Relaxed crystal structures

ZrRuSe (F-43m), relaxed in r2SCAN:
{"group": "F-43m", "cell": {"a": 6.082}, "sites": [["Zr", "4a", 0, 0, 0], ["Se", "4b", 0.5, 0.5, 0.5], ["Ru", "4c", 0.25, 0.25, 0.25]]}

La2RhSe (P63/mmc), relaxed in r2SCAN:
{"group": "P6_3/mmc", "cell": {"a": 4.129, "c": 15.167}, "sites": [["Se", "2a", 0, 0, 0], ["Rh", "2d", "1/3", "2/3", 0.75], ["La", "4f", "1/3", "2/3", 0.1324]]}

La2RhSe (R-3m), relaxed in r2SCAN:
{"group": "R-3m", "cell": {"a": 4.186, "c": 22.027}, "sites": [["Rh", "3a", 0, 0, 0], ["Se", "3b", 0, 0, 0.5], ["La", "6c", 0, 0, 0.2581]]}

La2SbSe (R-3m), relaxed in r2SCAN:
{"group": "R-3m", "cell": {"a": 4.499, "c": 21.825}, "sites": [["Sb", "3a", 0, 0, 0], ["Se", "3b", 0, 0, 0.5], ["La", "6c", 0, 0, 0.2469]]}

La3RhSe2 (P-3m1), relaxed in r2SCAN:
{"group": "P-3m1", "cell": {"a": 4.227, "c": 10.993}, "sites": [["Rh", "1a", 0, 0, 0], ["La", "2d", "1/3", "2/3", 0.1457], ["Se", "2d", "1/3", "2/3", 0.6634], ["La", "1b", 0, 0, 0.5]]}

La2PtSe (Cmcm), relaxed in r2SCAN:
{"group": "Cmcm", "cell": {"a": 4.08, "b": 23.748, "c": 4.495}, "sites": [["La", "4c", 0, 0.06, 0.25], ["La", "4c", 0, 0.3194, 0.25], ["Pt", "4c", 0, 0.4535, 0.25], ["Se", "4c", 0, 0.1894, 0.25]]}

La4Rh3Se (R-3m), relaxed in r2SCAN:
{"group": "R-3m", "cell": {"a": 4.246, "c": 40.864}, "sites": [["Rh", "3a", 0, 0, 0], ["Rh", "6c", 0, 0, 0.0762], ["Se", "3b", 0, 0, 0.5], ["La", "6c", 0, 0, 0.3723], ["La", "6c", 0, 0, 0.2156]]}

La5Rh3Se2 (P-3m1), relaxed in r2SCAN:
{"group": "P-3m1", "cell": {"a": 4.292, "c": 16.996}, "sites": [["Rh", "1a", 0, 0, 0], ["Rh", "2c", 0, 0, 0.1796], ["La", "2d", "1/3", "2/3", 0.0909], ["La", "2d", "1/3", "2/3", 0.7261], ["Se", "2d", "1/3", "2/3", 0.397], ["La", "1b", 0, 0, 0.5]]}

La5Rh3Se2 (Cmmm), relaxed in r2SCAN:
{"group": "Cmmm", "cell": {"a": 4.354, "b": 29.792, "c": 4.09}, "sites": [["Rh", "2a", 0, 0, 0], ["La", "2c", 0.5, 0, 0.5], ["La", "4i", 0, 0.1026, 0], ["Se", "4j", 0, 0.3984, 0.5], ["La", "4j", 0, 0.2971, 0.5], ["Rh", "4i", 0, 0.2122, 0]]}

La5Rh3Se2 (R-3m), relaxed in r2SCAN:
{"group": "R-3m", "cell": {"a": 4.259, "c": 51.712}, "sites": [["Rh", "3a", 0, 0, 0], ["Rh", "6c", 0, 0, 0.0592], ["Se", "6c", 0, 0, 0.1325], ["La", "6c", 0, 0, 0.3635], ["La", "6c", 0, 0, 0.2423], ["La", "3b", 0, 0, 0.5]]}
